Relaxed structures: amorphous P12Ge9Te41S38

A learned potential made each cell by melting and quenching, and DFT then relaxed it at 0 K.

A cell of the glass, with its volume free (9 Ge, 12 P, 38 S and 41 Te atoms), relaxed in r2SCAN+rVV10:
100
Lattice="14.4584 0 0 0 14.4584 0 0 0 14.4584" pbc="T T T"
S 1.279 11.803 0.087
Te 8.761 11.802 0.31
P 11.14 5.43 0.36
P 1.182 8.481 0.416
S 12.618 10.428 0.646
Te 3.379 4.685 0.778
S 9.525 6.284 0.888
Te 4.773 0.999 1.076
S 13.074 14.234 1.084
Te 8.536 0.09 1.202
P 2.415 0.18 1.208
Te 5.672 11.049 1.408
S 12.317 4.363 1.719
S 1.827 9.219 2.264
S 1.291 1.437 2.52
S 7.006 4.488 2.62
S 1.59 5.398 2.59
S 13.114 7.772 2.716
S 10.009 9.208 2.652
Ge 4.855 5.118 2.83
P 14.214 14.457 2.837
Te 7.713 8.493 3.129
S 4.671 7.315 3.258
Ge 2.396 7.285 3.354
Ge 12.315 5.858 3.46
S 0.277 12.777 3.68
S 12.849 1.21 3.846
Te 6.066 12.494 3.877
Te 3.236 12.698 3.905
S 9.894 2.638 4.143
S 10.252 6.183 4.293
S 9.467 13.811 4.461
S 6.827 1.366 4.625
Ge 6.586 3.598 4.628
S 4.395 3.955 4.725
Te 10.811 10.222 4.705
Te 13.32 8.808 4.932
S 13.569 4.869 5.022
P 8.842 1.079 5.116
Te 7.196 9.983 5.366
Ge 9.757 4.402 5.539
S 1.891 7.668 5.469
Ge 3.424 9.521 5.677
Te 1.317 1.959 6.067
Te 13.26 0.757 6.203
S 7.666 4.677 6.269
Te 3.425 14.213 6.326
P 12.476 5.762 6.635
Te 9.098 8.439 7.01
Te 5.908 12.696 7.08
S 11.144 4.157 7.265
S 2.067 10.605 7.409
Te 11.112 12.22 7.367
Te 9.101 1.179 7.643
S 4.729 8.808 7.711
S 14.101 5.46 8.016
Te 6.404 0.818 8.213
Te 13.734 9.155 8.264
Te 1.844 2.889 8.737
P 3.369 9.844 8.769
Te 9.205 10.863 8.923
Te 13.303 11.792 8.933
S 13.032 0.46 9.313
Te 7.396 7.621 9.267
Te 3.273 0.619 9.51
Te 5.993 3.823 9.535
Te 11.461 8.05 9.6
Ge 12.963 5.982 9.894
P 4.095 11.617 9.945
Te 8.619 3.757 10.117
S 2.586 8.426 10.124
S 11.993 3.952 10.349
Te 9.449 13.247 10.659
P 14.148 0.791 10.937
S 2.305 11.844 11.033
Te 8.998 6.401 11.125
Te 5.805 10.558 11.425
S 0.205 6.011 11.457
Te 4.71 2.353 11.647
Te 2.504 3.979 11.6
Ge 1.874 9.772 11.784
S 13.695 13.365 11.941
Te 6.894 13.316 12.058
Te 5.239 6.591 12.18
S 14.126 9.754 12.223
P 12.358 3.63 12.337
S 12.668 1.661 12.567
Te 10.784 12.184 12.919
Te 8.655 9.272 13.125
Te 8.22 1.229 13.203
P 13.86 5.202 13.2
S 10.61 3.883 13.467
Te 5.991 4.322 13.585
S 12.365 6.671 13.643
S 2.869 9.02 13.636
S 1.665 0.801 13.746
Ge 0.139 13.657 13.953
Te 4.705 13.048 14.093
Te 6.497 7.989 14.224
P 14.352 10.245 14.278

A cell of the glass, with its volume free (9 Ge, 12 P, 38 S and 41 Te atoms), relaxed in r2SCAN+rVV10:
100
Lattice="14.4695 0 0 0 14.4695 0 0 0 14.4695" pbc="T T T"
Ge 1.263 0.987 0.161
S 13.699 1.976 0.21
S 1.205 13.208 0.38
Te 4.445 4.143 1.057
Ge 13.677 7.888 1.127
Te 6.629 0.729 1.419
Te 9.321 14.194 1.404
Te 7.568 11.888 1.618
S 11.921 6.593 1.74
S 13.293 10.019 1.726
Te 5.856 6.703 1.831
Te 10.67 2.781 1.861
S 9.891 9.245 1.907
S 2.393 1.383 2.058
S 5.797 9.358 2.149
Te 12.213 13.434 2.075
Te 8.414 4.713 2.154
S 1.034 7.149 2.228
Ge 2.153 13.65 2.377
S 4.087 12.559 2.612
P 10.779 7.75 3.035
Te 0.192 4.39 3.473
Ge 8.732 10.485 3.451
S 2.44 9.943 3.723
P 13.354 9.959 3.807
Ge 0.749 8.513 3.973
S 0.773 13.233 4.111
P 5.65 9.409 4.225
Te 9.574 5.886 4.465
Te 11.372 2.789 4.582
S 11.833 8.631 4.604
S 4.254 0.941 4.734
S 0.552 2.283 4.669
Te 4.744 7.081 4.682
Ge 4.783 13.226 4.658
S 7.701 9.042 4.808
S 10.09 11.652 4.824
Te 11.876 0.06 4.9
Te 9.103 13.871 4.995
Ge 1.858 11.562 5.14
S 6.751 12.519 5.263
P 1.516 5.411 5.425
Te 8.598 3.413 5.88
S 0.643 7.312 5.854
P 5.178 3.629 6.118
P 5.668 1.434 6.215
S 3.609 12.219 6.297
P 0.59 2.54 6.763
S 0.67 10.486 6.752
S 0.285 4.623 6.984
S 6.728 4.412 7.284
S 3.63 3.805 7.504
Te 4.255 8.183 7.479
S 9.435 7.616 7.584
P 12.22 11.912 7.644
S 0.698 13.747 7.695
S 13.17 2.255 7.845
S 4.938 0.756 8.065
P 9.998 3.398 8.076
P 14.405 11.849 8.18
Te 9.259 10.034 8.476
Te 6.074 10.655 8.51
S 11.761 10.265 8.825
Ge 13.604 0.353 8.932
S 12.076 6.117 8.913
S 11.743 13.586 8.943
Te 8.621 1.52 9.037
P 4.095 2.425 9.087
P 10.153 6.567 9.198
S 9.038 4.753 9.34
Te 5.698 6.814 9.42
S 2.05 2.223 9.504
Te 7.98 12.588 9.605
Te 0.291 8.155 9.803
S 0.336 11.288 9.997
S 5.166 2.831 10.636
Te 2.926 8.461 10.642
Te 3.306 13.14 10.597
Te 0.769 5.571 10.704
S 9.561 7.299 10.997
Te 6.137 9.194 10.992
S 14.088 0.603 11.125
Ge 1.866 0.741 11.181
Te 10.167 1.017 11.276
Te 12.675 4.903 11.525
Te 6.506 5.605 12.324
Te 11.85 7.55 12.402
Te 8.138 12.036 12.374
Te 10.697 11.063 12.73
Te 4.987 13.556 12.705
S 2.556 1.811 13.013
Te 9.756 3.056 13.079
Te 2.349 9.965 13.065
Te 3.845 5.44 13.164
S 14.148 7.798 13.48
Te 4.83 10.839 13.561
Te 11.813 13.404 13.742
Te 7.156 7.858 13.767
Te 14.211 4.251 13.952
Te 7.03 2.965 14.227

A cell of the glass, with its volume free (9 Ge, 12 P, 38 S and 41 Te atoms), relaxed in r2SCAN+rVV10:
100
Lattice="14.5171 0 0 0 14.5171 0 0 0 14.5171" pbc="T T T"
S 8.606 2.495 0.201
S 9.252 5.906 0.176
Te 13.615 7.474 0.171
Te 3.095 8.839 0.215
S 5.824 6.274 0.552
Te 11.982 13.813 0.824
Te 4.244 12.706 0.89
P 9.618 4.108 1.26
S 9.653 11.273 1.525
Te 5.166 1.616 1.637
P 7.663 6.392 1.567
Te 13.317 3.017 1.719
Te 8.887 8.788 1.804
Te 13.042 11.351 1.881
Te 6.285 9.741 2.269
Te 2.596 4.667 2.393
Te 2.585 1.784 2.475
Te 1.835 12.655 2.499
S 8.011 4.595 2.644
Te 14.387 8.626 2.569
Te 9.063 14.47 2.83
Te 2.823 8.008 2.914
P 8.457 12.067 2.982
Te 13.85 5.036 3.443
S 11.698 6.225 3.461
Te 5.64 7.234 3.647
Te 5.711 12.455 3.805
Te 6.671 0.836 4.038
Te 4.329 4.597 4.547
P 10.635 5.068 4.888
Te 11.646 9.91 4.874
Te 3.263 13.395 4.858
Ge 9.413 11.27 5.033
S 13.838 13.352 5.299
S 9.243 6.635 5.476
S 8.386 2.38 6.009
Te 4.262 9.956 6.008
Te 2.42 6.189 6.078
S 7.833 10.183 6.213
Ge 12.182 12.058 6.198
S 10.193 13.058 6.215
Te 1.621 10.746 6.381
S 5.17 1.434 6.544
S 11.925 5.218 6.639
S 12.78 1.493 6.802
P 14.254 0.046 6.971
S 1.551 0.735 7.067
P 6.738 2.547 7.06
Te 0.288 8.372 7.078
S 6.185 4.609 7.259
Ge 10.383 6.63 7.385
Te 4.193 7.689 7.534
S 7.405 13.076 7.926
P 8.282 11.119 8.115
S 11.295 8.509 8.153
S 12.984 11.586 8.243
S 8.963 5.831 8.922
S 3.788 12.861 8.892
P 13.956 13.331 8.908
Ge 12.653 1.962 9.012
S 10.596 2.736 8.965
S 7.127 2.355 9.136
S 6.677 10.247 9.293
P 6.188 4.253 9.375
Ge 5.864 12.323 9.356
Te 2.426 10.752 9.532
P 4.125 3.472 9.675
S 14.318 3.184 9.847
Te 0.641 8.176 9.85
S 12.403 14.424 9.858
Ge 10.383 4.612 10.118
S 3.139 5.181 10.285
Ge 11.335 7.981 10.341
Te 1.358 1.467 10.557
S 12.161 5.861 10.619
S 9.854 12.125 10.73
S 9.228 8.368 11.006
Te 4.671 7.027 11.077
S 6.127 13.42 11.342
S 9.065 0.648 11.523
S 4.795 2.36 11.468
Te 13.078 9.529 11.477
S 9.11 4.116 11.858
Te 3.757 10.414 11.975
Ge 9.6 10.295 12.056
P 9.562 13.347 12.453
Te 6.505 5.859 12.695
P 7.433 12.691 12.787
Ge 9.879 2.273 12.865
Te 2.979 12.976 12.872
S 12.078 2.169 13.018
S 7.524 10.629 12.974
Te 13.68 13.651 13.213
Te 1.485 1.738 13.312
Te 3.783 3.441 13.319
S 11.275 10.125 13.41
Te 1.618 6.794 13.663
Te 12.714 4.5 13.917
Te 0.522 11.535 14.378
S 6.837 13.611 14.433

A cell of the glass, with its volume free (9 Ge, 12 P, 38 S and 41 Te atoms), relaxed in r2SCAN+rVV10:
100
Lattice="14.4617 0 0 0 14.4617 0 0 0 14.4617" pbc="T T T"
S 4.347 6.202 0.349
Ge 11.192 11.275 0.491
S 8.945 0.158 0.568
Te 8.903 2.769 0.601
S 8.917 5.591 0.552
Ge 4.952 11.439 0.609
S 12.969 9.864 0.656
Te 6.167 2.816 0.796
S 5.787 9.433 1.248
S 12.417 0.913 1.508
S 0.994 7.306 1.6
Te 2.605 0.194 1.873
Ge 2.86 6.05 1.942
Te 1.312 12.246 1.939
S 2.159 3.929 2.091
S 12.806 4.242 2.056
Ge 10.428 14.379 2.133
S 11.071 12.218 2.5
S 5.307 12.532 2.563
P 8.405 8.507 2.837
S 10.546 8.511 2.94
P 12.327 2.383 2.998
Ge 0.238 4.201 3.224
Ge 5.967 10.493 3.191
Te 5.761 1.669 3.252
P 3.213 8.806 3.36
P 0.117 7.649 3.487
S 3.87 6.817 3.779
P 9.525 5.476 3.917
S 7.852 6.77 3.95
P 11.274 6.884 3.99
S 14.147 2.244 4.144
S 7.967 10.161 4.126
Te 10.039 1.1 4.463
S 1.405 9.01 4.529
S 0.461 5.873 4.682
S 4.499 9.745 4.748
Te 13.709 13.206 4.672
Te 5.573 3.825 4.991
S 11.54 3.891 5.847
Te 13.072 10.777 5.812
Te 2.779 12.406 5.753
Te 8.427 13.645 5.844
Te 2.993 3.793 5.883
P 10.112 5.209 6.076
P 11.034 7.225 6.249
Te 6.015 0.562 6.593
S 9.435 8.448 6.739
Te 0.864 14.209 6.695
S 5.912 7.19 6.884
S 12.709 7.493 7.201
Te 10.879 11.508 7.285
S 8.643 4.884 7.483
Te 4.782 12.707 7.556
Ge 7.912 7.054 7.714
Te 2.452 7.531 7.674
Te 9.902 1.117 7.917
Te 13.345 2.884 7.945
Te 3.193 2.015 7.993
Te 4.824 8.997 8.363
S 7.247 10.483 8.388
Te 0.765 10.12 8.965
Te 11.869 13.35 9.165
Te 7.558 1.395 9.495
Te 4.413 4.169 9.574
Te 1.884 5.784 9.712
Te 11.058 2.903 9.867
S 8.057 7.283 9.926
Te 0.456 2.048 10.073
Ge 8.033 9.535 10.153
Te 1.903 13.671 10.338
Te 13.816 7.599 10.51
Te 3.013 10.637 10.482
S 10.162 9.951 10.744
Te 13.414 11.476 10.677
Te 4.23 0.291 11.423
S 8.969 2.062 11.393
Te 5.388 6.525 11.401
S 8.248 12.841 11.404
Te 12.683 1.055 11.48
S 13.461 5.326 11.557
S 10.346 6.245 11.814
P 6.379 11.935 11.817
Te 3.422 2.895 12.034
Te 7.19 4.377 11.962
S 6.779 9.831 12.039
Ge 9.664 11.376 12.38
S 0.063 8.597 12.61
Te 2.955 6.181 12.729
Te 0.316 13.662 12.778
P 11.877 5.444 12.906
S 11.412 12.584 13.14
P 8.518 6.266 13.174
P 12.528 8.677 13.407
S 11.69 3.637 13.582
S 6.411 12.587 13.843
Te 2.571 11.169 14.128
Te 1.274 1.44 14.197
S 9.302 10.271 14.306
S 12.356 6.805 14.46

A cell of the glass, with its volume free (9 Ge, 12 P, 38 S and 41 Te atoms), relaxed in r2SCAN+rVV10:
100
Lattice="14.5099 0 0 0 14.5099 0 0 0 14.5099" pbc="T T T"
Te 8.53 12.322 0.019
P 4.935 0.63 0.118
P 6.315 6.117 0.051
P 4.011 7.876 0.139
P 4.648 12.93 0.185
S 9.896 1.276 0.332
S 2.695 12.855 0.528
S 0.668 1.717 0.649
P 11.104 2.736 0.685
S 6.366 4.164 0.806
S 10.417 4.699 0.811
S 2.186 7.621 0.827
S 2.974 4.119 1.281
Te 10.362 8.887 1.268
S 5.585 7.425 1.56
Te 12.359 13.084 1.581
S 4.745 1.285 1.939
Te 1.125 10.283 2.101
Ge 1.307 3.062 2.298
S 12.016 2.186 2.51
Te 6.21 11.718 2.67
S 0.029 4.828 2.767
Ge 9.704 4.819 2.945
Ge 6.854 4.516 2.98
Te 10.178 10.911 3.015
S 8.102 6.376 3.1
Te 13.737 8.592 3.155
Te 0.177 12.739 3.182
Te 7.376 14.297 3.162
S 8.454 3.05 3.534
Ge 12.831 3.874 3.801
S 1.799 1.769 4.055
Te 3.976 9.305 4.077
S 4.988 4.453 4.153
S 11.351 5.49 4.238
Te 2.536 6.949 4.371
Te 7.778 10.572 4.711
Te 11.678 14.139 5.2
P 0.388 7.923 5.359
Te 8.911 13.938 5.374
Te 13.054 11.715 5.55
P 1.322 3.12 5.628
Te 6.071 8.49 5.787
Te 2.52 12.282 5.82
Te 13.37 2.738 6.053
S 14.015 6.328 6.113
Te 10.183 8.388 6.149
Te 4.583 13.892 6.138
Ge 5.572 4.785 6.316
S 0.684 9.49 6.528
S 7.74 5.233 6.667
S 1.946 1.845 7.205
S 5.192 2.805 7.326
Te 3.959 6.68 7.265
Te 10.999 10.791 7.593
S 9.568 2.895 7.703
Te 11.285 6.624 7.889
Te 0.729 12.932 7.925
P 3.271 3.299 8.04
Te 6.255 12.162 8.026
P 8.069 4.213 8.52
P 7.177 14.445 8.592
S 9.178 13.899 9.03
S 12.22 0.81 9.155
S 0.696 4.676 9.161
Ge 10.076 1.434 9.332
Te 7.869 10.071 9.421
Te 12.733 9.701 9.45
Te 9.269 6.123 9.692
Te 5.342 6.35 9.759
Te 2.719 13.43 9.797
S 3.477 2.499 9.985
Te 2.699 10.691 10.074
S 6.425 0.757 10.368
P 12.884 2.317 10.532
Te 13.364 5.576 10.538
Ge 1.496 3.319 10.7
Te 5.858 8.875 10.763
S 0.229 1.476 11.054
S 9.816 2.313 11.379
Te 0.434 7.851 11.353
Te 10.736 9.574 11.493
Te 14.272 12.543 12.173
S 8.87 13.076 12.228
Ge 6.832 13.971 12.178
P 11.649 1.546 12.258
S 5.088 12.607 12.522
S 1.675 4.407 12.629
Te 11.352 7.081 12.604
Te 1.855 10.701 12.674
S 3.705 1.463 13.088
S 4.564 6.195 13.411
S 12.311 3.161 13.484
S 7.943 6.549 13.588
Te 13.786 7.543 13.841
S 4.482 9.591 13.808
S 6.834 0.989 13.855
Te 8.261 9.635 13.984
Te 12.574 11.351 13.952
Ge 2.285 2.849 14.098

A cell of the glass, with its volume free (9 Ge, 12 P, 38 S and 41 Te atoms), relaxed in r2SCAN+rVV10:
100
Lattice="14.6944 0 0 0 14.6944 0 0 0 14.6944" pbc="T T T"
S 14.38 2.873 0.129
S 1.997 10.416 0.257
S 10.492 12.384 0.348
Te 3.792 5.286 0.391
P 3.959 10.823 0.382
S 8.297 9.987 0.956
P 0.523 14.378 1.331
S 2.491 2.27 1.427
Te 14.582 5.979 1.465
P 8.788 11.97 1.598
S 5.176 0.484 1.7
P 0.376 1.932 1.709
Te 10.397 2.695 1.924
S 13.65 13.38 2.002
Te 13.501 10.172 2.137
Te 3.185 7.282 2.154
S 4.743 11.059 2.189
P 3.424 0.767 2.493
S 2.136 13.819 2.643
Te 12.785 7.606 2.776
Te 5.669 8.277 2.897
Te 8.173 0.664 2.997
Te 1.418 10.4 2.983
S 9.876 11.451 3.332
S 14.41 2.292 3.525
S 6.488 6.063 3.722
Te 10.641 0.887 4.238
S 6.896 13.565 4.241
S 3.375 1.138 4.564
P 4.907 2.603 4.711
S 11.581 4.774 4.786
S 3.567 4.235 4.949
Ge 8.527 12.289 4.966
Te 13.809 14.224 4.96
P 9.598 5.24 5.367
Ge 5.083 5.849 5.397
S 9.303 7.325 5.492
Te 0.171 10.124 5.621
S 7.407 10.53 5.849
S 3.951 7.729 5.879
Te 12.609 11.955 6.1
S 0.137 4.711 6.356
Te 3.637 12.749 6.442
P 6.994 3.563 6.502
Te 10.031 13.63 6.564
S 5.526 2.052 6.721
Ge 12.701 5.247 6.653
Te 13.014 1.157 7.057
S 12.559 7.44 7.133
S 6.131 5.33 7.34
Ge 10.361 7.757 7.415
Te 2.078 10.762 7.515
Te 2.285 0.116 7.617
Ge 9.745 4.673 7.706
Ge 3.063 7.059 7.819
Ge 8.17 10.433 7.923
S 8.286 3.017 8.101
S 0.882 7.441 8.121
S 10.347 9.891 8.071
S 11.796 4.016 8.298
S 2.756 4.89 8.336
P 0.678 5.32 8.356
P 5.087 9.634 8.682
S 7.038 8.803 8.927
S 9.411 6.476 8.982
S 8 12.334 9.085
Te 13.324 13.934 9.077
S 4.108 7.973 9.574
Te 3.45 0.446 10.177
Te 13.073 9.393 10.181
S 4.76 10.98 10.347
Te 9.318 0.976 10.515
Te 1.456 2.332 10.482
Te 5.238 3.171 10.645
Ge 6.847 11.622 10.873
Te 0.993 9.513 11.02
Te 13.906 0.898 11.231
Te 0.666 12.247 11.288
Te 5.963 5.862 11.575
Te 13.728 5.677 11.899
Te 10.927 13.873 11.915
S 7.971 10.114 12.072
S 6.721 13.497 12.104
Te 8.706 2.94 12.35
Te 11.847 10.256 12.453
Te 3.311 6.434 12.63
Te 4.391 2.245 13.023
Te 9.846 7.153 13.123
Te 11.573 4.87 13.27
Te 13.76 12.132 13.521
Te 0.297 7.377 13.816
S 4.144 12.565 13.916
Te 7.486 6.113 13.963
S 5.028 9.369 13.99
Ge 6.916 10.585 13.989
Te 6.991 1.863 14.139
P 6.253 12.898 14.07
S 0.975 14.189 14.114
P 9.783 14.193 14.164
Te 11.615 1.169 14.679
